Relaxed crystal structures

NaZnAlS3 (Cc), relaxed in r2SCAN:
{"group": "Cc", "cell": {"a": 12.019, "b": 7.021, "c": 6.23, "beta": 89.88}, "sites": [["Na", "4a", 0, 0.1664, 0.5], ["Zn", "4a", 0.1685, 0.3451, 0.0407], ["Al", "4a", 0.8341, 0.3406, 0.0289], ["S", "4a", 0.196, 0.3484, 0.409], ["S", "4a", 0.8076, 0.3616, 0.392], ["S", "4a", 0.9983, 0.2196, 0.9453]]}

BaMgZnS3 (Pmn21), relaxed in r2SCAN:
{"group": "Pmn2_1", "cell": {"a": 4.107, "b": 11.26, "c": 6.624}, "sites": [["Ba", "2a", 0, 0.6019, 0.391], ["Mg", "2a", 0, 0.0276, -0.0863], ["Zn", "2a", 0, 0.2584, 0.431], ["S", "2a", 0, 0.0711, 0.2831], ["S", "2a", 0, 0.621, 0.8679], ["S", "2a", 0, 0.224, 0.7719]]}

NaZnAlS3 (Pmn21), relaxed in r2SCAN:
{"group": "Pmn2_1", "cell": {"a": 3.721, "b": 10.756, "c": 6.302}, "sites": [["Na", "2a", 0, 0.5842, 0.386], ["Zn", "2a", 0, 0.0517, -0.0861], ["Al", "2a", 0, 0.2583, 0.4359], ["S", "2a", 0, 0.0627, 0.2908], ["S", "2a", 0, 0.6318, 0.8288], ["S", "2a", 0, 0.2458, 0.7834]]}

KZnAlS3 (Cc), relaxed in r2SCAN:
{"group": "Cc", "cell": {"a": 12.287, "b": 7.29, "c": 6.383, "beta": 89.33}, "sites": [["K", "4a", 0, 0.1739, 0.5], ["Zn", "4a", 0.1745, 0.3553, 0.0565], ["Al", "4a", 0.8308, 0.3509, 0.0414], ["S", "4a", 0.2232, 0.3681, 0.404], ["S", "4a", 0.781, 0.3814, 0.3851], ["S", "4a", 1.0001, 0.2592, 0.9876]]}

LiZnBS3 (Cc), relaxed in r2SCAN:
{"group": "Cc", "cell": {"a": 10.718, "b": 6.155, "c": 6.594, "beta": 91.6}, "sites": [["B", "4a", 0, 0.1553, 0.388], ["Li", "4a", 0.1653, 0.3312, 0.0104], ["Zn", "4a", 0.8358, 0.333, -0.0099], ["S", "4a", 0.1452, 0.3086, 0.3789], ["S", "4a", 0.8515, 0.3122, 0.3548], ["S", "4a", 0.9974, 0.1348, 0.8583]]}

BaZn3S4 (I-42m), relaxed in r2SCAN:
{"group": "I-42m", "cell": {"a": 6.388, "c": 8.758}, "sites": [["Ba", "2a", 0, 0, 0], ["Zn", "2b", 0, 0, 0.5], ["Zn", "4d", 0, 0.5, 0.25], ["S", "8i", 0.2981, 0.2981, 0.1621]]}

LiZnAlS3 (Cc), relaxed in r2SCAN:
{"group": "Cc", "cell": {"a": 11.505, "b": 6.666, "c": 6.194, "beta": 90.07}, "sites": [["Li", "4a", 0, 0.1615, 0.5], ["Zn", "4a", 0.1645, 0.337, 0.0054], ["Al", "4a", 0.8356, 0.3334, -0.0048], ["S", "4a", 0.1765, 0.3328, 0.3815], ["S", "4a", 0.8266, 0.3458, 0.366], ["S", "4a", 0.9969, 0.1843, 0.8875]]}

Na2Zn2SiS5 (P21), relaxed in r2SCAN:
{"group": "P2_1", "cell": {"a": 7.126, "b": 6.328, "c": 10.298, "beta": 110.55}, "sites": [["Si", "2a", 0.2098, 0.993, 0.8089], ["Na", "2a", 0.8199, 0.9548, -0.0366], ["Zn", "2a", 0.4978, -0.0206, 0.2049], ["Na", "2a", 0.0805, 0.9673, 0.4435], ["Zn", "2a", 0.6039, 0.009, 0.5998], ["S", "2a", 0.2191, 0.8973, 1.0087], ["S", "2a", 0.7925, 0.8263, 0.2077], ["S", "2a", 0.4139, 0.8668, 0.3898], ["S", "2a", 0.9377, 0.8757, 0.6597], ["S", "2a", 0.4554, 0.8528, 0.7614]]}

Mg2ZnS3 (Cmc21), relaxed in HSEsol:
{"group": "Cmc2_1", "cell": {"a": 11.816, "b": 6.82, "c": 6.343}, "sites": [["Mg", "8b", 0.165, 0.3313, 0], ["Zn", "4a", 0, 0.1633, 0.5019], ["S", "8b", 0.1612, 0.328, 0.3848], ["S", "4a", 0, 0.155, 0.8698]]}
